Relaxed surfaces of Ge3SbAs2 (C2/m)

Miller indices refer to the conventional cell with roughly a = 16.6 Å, b = 3.9 Å, c = 10.0 Å, beta = 105.0°. A slab's termination, or an adsorbate's site, needn't be the most stable one. Unless it was free, the lattice is the bulk crystal's, which may come from another functional.

A (20-1) slab (8 As, 12 Ge and 4 Sb atoms), relaxed in r2SCAN+rVV10:
24
Lattice="3.8978 0 0 1.9489 11.3653 0 0 0 26.4029" pbc="T T F"
Sb 3.898 8.696 7.157
As 3.898 0.96 8.022
As 1.949 5.144 7.99
Ge 1.949 7.543 8.479
Ge 3.898 10.899 8.649
Ge 3.898 4.712 9.484
Ge 3.898 2.318 10.1
Ge 1.949 7.528 10.919
Ge 3.898 10.837 11.09
As 3.898 6.113 11.539
As 1.949 1.86 11.585
Sb 1.949 9.714 12.431
Sb 1.949 4.361 13.972
As 3.898 0.85 14.818
As 3.898 7.963 14.864
Ge 3.898 3.238 15.313
Ge 1.949 6.547 15.484
Ge 1.949 0.393 16.303
Ge 3.898 9.363 16.919
Ge 3.898 3.176 17.753
Ge 1.949 6.533 17.924
As 1.949 1.75 18.381
As 1.949 8.932 18.413
Sb 3.898 5.38 19.245
